Relaxed structures from a DFT study of interstitial H in amorphous Ga-Zn oxide (Ga:Zn = 1:5)

They can include metastable forms and reference structures, such as a clean host or a free molecule. Learned potentials proposed many of the starting structures, and made any amorphous part.

A periodic cell (Ga12HO78Zn60, charge -1), relaxed in HSE06:
151
Lattice="12.244 0 0 0 12.244 0 0 0 12.244" pbc="T T T"
O 2.77 9.78 0.023
O 5.061 12.039 0.235
Zn 7.668 2.359 0.322
Ga 0.935 3.523 0.309
Ga 3.806 8.278 0.332
O 10.265 9.972 0.402
Zn 5.761 10.239 0.353
O 0.884 5.324 0.617
Ga 8.77 8.986 0.723
O 0.009 0.285 0.832
O 9.488 2.442 0.971
Zn 2.753 5.757 1.083
Zn 5.868 4.343 1.153
Zn 11.502 6.213 1.321
O 9.698 5.576 1.492
O 5.185 8.851 1.622
O 0.352 9.715 1.736
O 3.15 1.357 1.753
O 4.087 4.637 1.772
Zn 11.157 11.194 1.758
Zn 5.217 0.746 1.942
Ga 1.233 1.084 1.936
O 6.318 2.459 1.915
O 0.548 2.781 1.9
O 2.745 7.608 1.875
Zn 2.23 9.847 1.882
O 9.143 12.026 1.86
Ga 9.357 1.499 2.515
O 6.497 5.964 2.452
O 8.249 9.008 2.553
Zn 6.575 7.883 2.674
Zn 3.468 3.022 2.811
Zn 8.42 5.594 2.876
O 12.155 6.825 3.049
Zn 7.909 11.034 2.967
O 5.984 11.494 2.951
Zn 12.002 8.807 3.253
Zn 4.902 9.89 3.286
Zn 4.902 5.39 3.447
H 10.998 11.11 3.433
Zn 1.882 7.065 3.512
O 3.096 10.495 3.483
O 1.09 0.581 3.674
O 10.679 1.876 3.731
O 8.023 1.522 3.826
Ga 6.716 2.846 3.896
O 2.066 3.708 3.973
Zn 0.226 2.992 4.085
O 5.01 3.532 4.111
Zn 11.553 0.172 4.291
O 7.937 4.228 4.301
Zn 10.853 6.315 4.41
Zn 9.049 8.642 4.436
Zn 2.715 0.073 4.452
O 8.877 6.713 4.455
O 5.966 8.628 4.471
O 3.487 6.226 4.571
O 4.383 0.951 4.671
O 10.877 8.998 4.747
Zn 9.643 3.305 4.757
O 11.178 4.441 4.782
O 1.223 8.41 4.798
O 7.919 11.247 4.95
Zn 6.014 12.078 4.852
Zn 2.492 9.746 5.179
Ga 2.685 4.713 5.309
Zn 8.917 0.615 5.453
Zn 4.79 7.49 5.589
Zn 7.665 5.674 5.675
Zn 6.949 9.711 5.907
O 0.363 2.195 6.039
Ga 4.639 2.177 6.018
O 6.477 2.302 5.96
O 10.735 12.202 6.048
Ga 12.159 8.441 6.104
O 2.127 11.422 6.201
O 9.292 2.354 6.429
O 11.295 6.814 6.391
O 3.712 8.865 6.379
O 3.668 3.664 6.543
O 8.682 9.047 6.545
O 5.604 10.986 6.489
Zn 11.673 4.81 6.622
O 1.417 4.99 6.644
O 5.871 6.155 6.562
Zn 9.982 10.568 6.811
Zn 0.381 11.817 6.981
Zn 1.665 2.939 7.13
O 11.843 9.931 7.183
Zn 11.09 1.929 7.258
Zn 9.679 7.436 7.258
Zn 3.762 11.235 7.251
Ga 7.687 2.456 7.351
O 4.384 0.98 7.532
O 8.468 5.975 7.459
Zn 4.591 5.098 7.628
O 1.143 7.998 7.904
Zn 6.131 12.211 7.896
O 7.816 0.769 8.019
Ga 2.932 8.49 7.971
O 10.94 3.862 8.153
Zn 1.605 6.119 8.179
Zn 6.845 6.783 8.243
O 3.541 6.797 8.403
O 12.039 0.606 8.556
O 7.502 3.595 8.732
Zn 9.146 4.633 8.735
O 9.579 10.973 8.79
O 2.087 2.604 8.904
Zn 11.987 8.972 8.925
Zn 8.6 9.398 8.927
O 3.389 10.009 8.927
O 6.894 8.632 9
O 10.198 8.134 9.07
Zn 3.684 1.514 9.237
O 4.393 4.446 9.422
Zn 8.733 0.401 9.622
Zn 5.273 9.675 9.61
O 5.83 11.485 9.641
O 1.066 5.299 9.824
Zn 11.251 11.484 9.786
Zn 0.888 1.454 9.947
Zn 11.612 4.254 9.948
O 6.322 6.136 10.007
Zn 2.637 4.036 10.104
Zn 6.181 3.994 10.153
Zn 4.396 6.361 10.163
O 0.337 10.14 10.368
O 9.907 5.189 10.482
O 2.467 0.417 10.567
Zn 2.293 10.733 10.64
O 4.957 1.995 10.661
Zn 10.185 7.133 10.717
Zn 6.91 7.753 10.924
O 10.167 0.328 10.952
Ga 5.891 0.453 10.982
O 12.121 2.782 11.162
O 7.627 0.88 11.312
Zn 1.156 6.564 11.287
O 5.188 8.642 11.266
O 3.142 6.767 11.582
O 11.772 7.428 11.822
O 2.597 3.285 11.861
O 7.111 4.153 11.946
O 8.551 7.478 11.892
Zn 3.412 1.498 11.988
Zn 8.783 5.191 12.112
Zn 12.058 9.34 12.113
O 7.611 10.165 12.143
Zn 10.959 1.57 12.234
Zn 8.873 11.668 12.163

A periodic cell (Ga12HO78Zn60, charge -1), relaxed in r2SCAN:
151
Lattice="12.244 0 0 0 12.244 0 0 0 12.244" pbc="T T T"
O 2.709 9.755 0.045
Zn 8.887 11.709 0.005
Ga 0.962 3.582 0.249
O 4.996 12.064 0.198
O 10.247 9.971 0.317
Zn 7.641 2.382 0.4
Ga 3.768 8.243 0.378
Zn 5.723 10.255 0.369
O 0.745 5.352 0.721
Ga 8.735 9.01 0.683
O 12.168 0.308 0.902
O 9.497 2.433 0.948
Zn 5.714 4.338 1.152
Zn 11.382 6.425 1.42
O 9.656 5.544 1.475
O 5.161 8.839 1.627
Zn 2.421 5.72 1.711
O 3.133 1.31 1.766
O 0.294 9.678 1.784
Zn 11.144 11.083 1.818
Zn 5.185 0.741 1.94
O 0.703 2.831 1.882
O 3.973 4.59 1.933
Zn 2.178 9.84 1.932
Ga 1.213 1.055 1.971
O 6.302 2.452 1.953
O 2.671 7.706 1.969
O 9.344 11.992 1.996
O 6.469 5.937 2.444
Ga 9.538 1.535 2.521
O 8.159 9.028 2.479
Zn 6.55 7.861 2.67
Zn 3.469 2.912 2.942
Zn 8.394 5.613 2.873
O 5.998 11.498 2.9
Zn 7.924 11.057 2.973
Zn 11.846 8.439 3.073
Zn 4.918 9.895 3.296
O 3.12 10.498 3.485
O 1.016 0.222 3.578
O 10.842 2.156 3.648
Zn 0.334 3.754 3.572
Zn 4.982 5.331 3.553
O 1.467 5.498 3.596
O 8.2 1.592 3.81
Zn 2.256 7.283 3.82
O 10.584 9.911 3.783
Ga 6.809 2.824 3.901
Zn 10.877 6.454 4.138
O 5.08 3.46 4.177
O 7.966 4.273 4.344
Zn 9.098 8.723 4.3
Zn 2.697 0.138 4.423
O 2.121 3.065 4.382
O 8.858 6.811 4.414
O 6.003 8.666 4.48
H 10.803 10.569 4.482
O 4.383 0.936 4.652
Zn 11.941 1.004 4.719
O 11.173 4.625 4.718
O 3.726 6.218 4.742
O 1.013 8.533 4.699
Zn 9.698 3.368 4.769
O 7.81 11.34 4.948
Zn 5.951 12.057 4.865
Ga 2.494 4.767 5.082
Zn 2.382 9.86 5.15
Zn 8.975 0.594 5.409
Zn 7.706 5.757 5.681
Zn 4.895 7.557 5.666
O 10.721 11.988 5.718
O 6.544 2.23 5.925
Ga 4.665 2.301 5.9
Zn 7.006 9.745 5.898
O 11.244 6.997 6.196
O 2.117 11.476 6.225
Ga 0.211 8.358 6.343
O 3.522 8.774 6.276
O 8.829 9.124 6.328
O 0.364 1.791 6.357
O 9.394 2.341 6.443
O 3.659 3.748 6.491
O 5.572 10.922 6.532
O 1.358 4.978 6.619
Zn 11.633 5.018 6.578
O 5.954 6.206 6.625
Zn 1.793 2.918 6.934
Zn 9.999 10.646 6.924
Zn 0.372 11.972 6.999
O 11.87 9.924 7.147
Zn 9.666 7.562 7.213
Ga 7.738 2.447 7.326
Zn 3.747 11.325 7.263
O 4.421 1.041 7.48
Zn 11.077 2.106 7.534
O 8.537 6.046 7.462
Zn 4.582 5.119 7.555
Zn 6.144 0.002 7.849
O 1.159 7.941 7.948
O 7.859 0.764 8.033
Ga 2.984 8.492 7.984
O 10.96 4.022 8.131
Zn 1.707 6.005 8.211
Zn 6.876 6.76 8.303
O 3.566 6.802 8.428
O 11.904 0.604 8.656
O 7.508 3.609 8.7
O 2.058 2.615 8.813
Zn 9.116 4.696 8.752
O 9.598 10.954 8.846
O 3.413 10.027 8.91
O 6.928 8.638 9.014
Zn 11.965 9.025 8.967
O 10.216 8.14 9.069
Zn 8.609 9.412 9.114
Zn 3.705 1.59 9.176
O 4.388 4.442 9.369
Zn 5.302 9.71 9.617
O 5.885 11.512 9.614
Zn 8.712 0.424 9.669
Zn 0.905 1.473 9.907
O 1.087 5.328 9.893
Zn 11.253 11.476 9.916
Zn 11.614 4.343 9.975
O 6.312 6.115 10.044
Zn 6.141 3.92 10.148
Zn 2.643 4.011 10.056
Zn 4.373 6.306 10.224
O 0.368 10.151 10.389
O 2.478 0.427 10.525
O 9.874 5.196 10.501
O 4.981 2.027 10.618
Zn 10.196 7.133 10.734
Zn 2.342 10.744 10.67
O 10.131 0.341 10.989
Ga 5.896 0.47 10.972
Zn 6.845 7.738 10.966
O 12.118 2.812 11.139
O 5.17 8.692 11.275
O 7.62 0.902 11.38
Zn 1.232 6.563 11.428
O 3.161 6.749 11.65
O 2.608 3.259 11.811
O 11.776 7.434 11.844
O 8.53 7.49 11.861
Zn 3.403 1.464 11.986
O 7.021 4.149 11.98
Zn 8.698 5.194 12.11
Zn 12.088 9.343 12.129
O 7.585 10.246 12.149
Zn 10.971 1.594 12.206

A periodic cell (Ga12HO78Zn60, charge -1), relaxed in HSE06:
151
Lattice="12.244 0 0 0 12.244 0 0 0 12.244" pbc="T T T"
O 2.721 9.758 0.044
Zn 8.881 11.712 0.012
Ga 0.957 3.579 0.25
O 5.004 12.063 0.206
O 10.242 9.969 0.324
Zn 7.633 2.382 0.394
Ga 3.768 8.246 0.373
Zn 5.722 10.25 0.364
O 0.753 5.346 0.716
Ga 8.731 9.015 0.686
O 12.169 0.329 0.907
O 9.484 2.423 0.952
Zn 5.727 4.335 1.166
Zn 11.379 6.41 1.4
O 9.651 5.538 1.475
O 5.156 8.838 1.625
Zn 2.426 5.723 1.71
O 3.125 1.313 1.765
O 0.293 9.692 1.777
Zn 11.148 11.098 1.799
Zn 5.185 0.737 1.944
O 0.693 2.84 1.884
O 3.975 4.589 1.931
Zn 2.179 9.832 1.925
Ga 1.209 1.07 1.978
O 6.302 2.455 1.956
O 2.676 7.706 1.969
O 9.338 11.992 1.998
Ga 9.523 1.529 2.522
O 6.469 5.94 2.452
O 8.157 9.024 2.477
Zn 6.541 7.865 2.672
Zn 3.472 2.915 2.942
Zn 8.392 5.616 2.877
O 5.996 11.499 2.913
Zn 7.92 11.053 2.977
Zn 11.849 8.469 3.083
Zn 4.916 9.897 3.29
Zn 4.975 5.323 3.549
O 3.115 10.487 3.489
O 1.021 0.239 3.578
Zn 0.35 3.771 3.571
O 1.476 5.501 3.599
O 10.82 2.135 3.652
O 8.185 1.587 3.806
Zn 2.253 7.28 3.818
O 10.578 9.913 3.8
Ga 6.812 2.828 3.904
Zn 10.878 6.442 4.145
O 5.088 3.458 4.177
O 7.97 4.269 4.348
Zn 9.097 8.718 4.301
Zn 2.701 0.124 4.421
O 2.129 3.079 4.382
O 8.862 6.807 4.416
O 6 8.667 4.482
H 10.79 10.574 4.49
O 4.382 0.941 4.653
Zn 11.941 1.008 4.717
O 11.178 4.612 4.719
O 3.726 6.216 4.741
O 1.018 8.528 4.712
Zn 9.7 3.359 4.768
O 7.822 11.338 4.948
Zn 5.961 12.068 4.869
Ga 2.501 4.77 5.085
Zn 2.38 9.857 5.154
Zn 8.987 0.595 5.397
Zn 7.709 5.758 5.686
Zn 4.891 7.555 5.663
O 10.729 11.984 5.726
O 6.541 2.231 5.93
Ga 4.666 2.298 5.897
Zn 7.006 9.755 5.891
O 11.252 6.991 6.205
O 2.116 11.47 6.225
Ga 0.21 8.352 6.345
O 3.528 8.779 6.28
O 8.825 9.12 6.332
O 0.371 1.791 6.356
O 9.39 2.336 6.444
O 3.667 3.745 6.488
O 5.58 10.935 6.53
O 1.371 4.978 6.621
Zn 11.647 5.011 6.572
O 5.954 6.21 6.628
Zn 1.799 2.921 6.938
Zn 10.001 10.635 6.923
Zn 0.368 11.974 6.995
O 11.868 9.91 7.148
Zn 9.672 7.56 7.21
Ga 7.738 2.441 7.325
Zn 3.751 11.321 7.254
O 4.415 1.038 7.478
Zn 11.081 2.101 7.525
O 8.538 6.052 7.464
Zn 4.585 5.113 7.556
Zn 6.136 0.009 7.858
O 1.165 7.944 7.943
O 7.849 0.771 8.041
Ga 2.984 8.492 7.979
O 10.965 4.017 8.126
Zn 1.713 6.012 8.212
Zn 6.879 6.772 8.298
O 3.565 6.808 8.422
O 11.911 0.606 8.659
O 7.516 3.61 8.69
Zn 9.125 4.694 8.742
O 2.066 2.614 8.815
O 9.589 10.958 8.842
O 3.415 10.018 8.905
O 6.934 8.645 9.015
Zn 11.968 9.021 8.963
O 10.218 8.138 9.071
Zn 8.625 9.402 9.123
Zn 3.7 1.573 9.178
O 4.39 4.454 9.377
Zn 5.306 9.712 9.617
O 5.871 11.518 9.62
Zn 8.696 0.417 9.677
Zn 0.91 1.48 9.906
O 1.092 5.325 9.886
Zn 11.238 11.484 9.907
Zn 11.618 4.341 9.968
O 6.314 6.123 10.037
Zn 6.153 3.944 10.137
Zn 2.649 4.003 10.063
Zn 4.374 6.32 10.214
O 0.351 10.151 10.388
O 2.47 0.42 10.527
O 9.878 5.197 10.494
O 4.966 2.016 10.621
Zn 10.192 7.131 10.738
Zn 2.325 10.739 10.668
O 10.121 0.34 10.992
Ga 5.886 0.47 10.977
Zn 6.847 7.741 10.959
O 12.115 2.818 11.143
O 5.173 8.694 11.276
O 7.608 0.899 11.379
Zn 1.238 6.549 11.424
O 3.167 6.757 11.649
O 2.594 3.25 11.813
O 11.783 7.429 11.834
O 8.532 7.506 11.859
Zn 3.397 1.46 11.984
O 7.022 4.15 11.976
Zn 8.711 5.176 12.104
Zn 12.072 9.335 12.13
Zn 10.962 1.599 12.203
O 7.586 10.247 12.155

A periodic cell (Ga12O78Zn60), relaxed in r2SCAN:
150
Lattice="12.244 0 0 0 12.244 0 0 0 12.244" pbc="T T T"
Ga 1.054 3.461 0.218
O 5.008 12.076 0.161
Ga 3.782 8.212 0.332
O 10.233 9.919 0.29
Zn 5.716 10.248 0.313
Zn 7.67 2.384 0.385
O 0.792 5.257 0.595
Ga 8.7 8.997 0.642
Zn 11.29 5.999 0.839
O 9.52 2.48 0.941
O 12.067 0.271 0.96
Zn 5.647 4.273 1.118
O 9.611 5.588 1.442
O 5.137 8.848 1.581
Zn 2.383 5.697 1.701
O 3.092 1.219 1.782
O 0.324 9.681 1.785
Zn 10.99 11.041 1.814
Zn 5.186 0.727 1.927
O 6.312 2.425 1.94
O 0.736 2.782 1.865
O 3.922 4.546 1.908
O 2.666 7.669 1.916
Zn 2.219 9.818 1.863
O 9.197 12.034 1.888
Ga 1.154 0.977 2
O 6.428 5.933 2.403
O 8.083 9.027 2.408
Ga 9.55 1.522 2.484
Zn 6.505 7.855 2.629
Zn 8.327 5.622 2.822
Zn 3.44 2.856 2.913
O 5.968 11.482 2.89
Zn 7.909 11.064 2.97
Zn 4.903 9.879 3.264
Zn 4.944 5.3 3.507
O 3.087 10.432 3.488
O 0.975 0.138 3.615
O 10.891 2.107 3.604
Zn 0.307 3.679 3.557
O 1.334 5.537 3.555
Zn 12.107 9.4 3.604
O 10.429 10.114 3.671
O 8.265 1.662 3.834
Zn 2.223 7.284 3.751
Ga 6.805 2.824 3.879
O 5.068 3.441 4.134
Zn 9.14 8.827 4.191
O 2.105 3.096 4.336
O 7.966 4.311 4.303
O 8.844 6.891 4.327
Zn 2.672 0.108 4.426
O 5.976 8.639 4.454
O 4.348 0.928 4.634
Zn 10.562 6.23 4.62
Zn 9.659 3.257 4.723
O 3.677 6.201 4.677
Zn 11.889 0.921 4.756
O 11.185 4.491 4.81
O 1.044 8.506 4.789
O 7.767 11.366 4.937
Zn 5.892 12.023 4.852
Ga 2.432 4.787 5.037
Zn 2.51 9.827 5.214
Zn 8.907 0.591 5.483
Zn 4.892 7.5 5.625
Zn 7.656 5.696 5.674
Ga 4.656 2.299 5.869
O 6.531 2.267 5.897
Zn 6.999 9.724 5.858
O 10.684 12.234 6.038
O 2.133 11.446 6.237
O 0.399 1.809 6.338
O 11.258 6.936 6.314
O 3.528 8.67 6.304
O 8.836 9.12 6.264
Ga 0.237 8.291 6.443
O 9.347 2.412 6.451
O 3.647 3.738 6.458
O 5.545 10.884 6.513
O 1.371 4.994 6.609
O 5.949 6.167 6.602
Zn 11.686 4.815 6.686
Zn 10.023 10.617 6.835
Zn 1.833 2.89 6.928
Zn 0.419 11.962 7.035
O 11.878 9.891 7.128
Zn 9.613 7.597 7.233
Ga 7.702 2.474 7.32
Zn 3.747 11.349 7.305
O 8.558 6.011 7.409
O 4.441 1.033 7.455
Zn 11.026 1.939 7.466
Zn 4.578 5.079 7.538
Zn 6.161 12.218 7.803
O 7.857 0.771 7.979
O 1.177 7.919 8.029
Ga 3.009 8.459 8.023
O 10.943 3.896 8.193
Zn 1.75 5.971 8.219
Zn 6.889 6.716 8.281
O 3.593 6.77 8.442
O 11.954 0.556 8.675
O 7.501 3.621 8.705
Zn 9.137 4.661 8.745
O 2.091 2.587 8.803
O 9.61 10.963 8.804
O 3.414 10.022 8.9
O 10.182 8.182 9.04
O 6.925 8.624 8.953
Zn 11.941 9.046 8.985
Zn 8.556 9.487 9.085
Zn 3.731 1.569 9.161
O 4.415 4.424 9.354
Zn 8.739 0.432 9.606
Zn 5.31 9.706 9.575
O 5.913 11.498 9.578
Zn 0.938 1.442 9.887
O 1.11 5.252 9.868
Zn 11.25 11.452 9.921
Zn 11.63 4.269 9.989
O 6.376 6.097 10.036
Zn 6.131 3.829 10.141
Zn 2.686 3.965 10.052
Zn 4.44 6.269 10.212
O 0.355 10.122 10.426
O 2.506 0.382 10.498
O 9.892 5.19 10.521
O 5.025 2.019 10.563
Zn 10.167 7.141 10.638
Zn 2.324 10.709 10.636
Ga 5.924 0.466 10.927
Zn 6.85 7.769 10.907
O 10.122 0.333 10.962
O 12.158 2.747 11.14
O 5.166 8.682 11.227
O 7.634 0.926 11.336
Zn 1.309 6.544 11.33
O 3.206 6.704 11.621
O 11.813 7.375 11.723
O 2.696 3.166 11.792
O 8.523 7.456 11.824
Zn 3.416 1.34 11.993
O 6.985 4.135 11.981
Zn 8.556 5.295 12.036
O 7.57 10.2 12.021
Zn 10.953 1.571 12.194
Zn 12.071 9.285 12.168
O 2.727 9.722 12.243
Zn 8.83 11.701 12.171
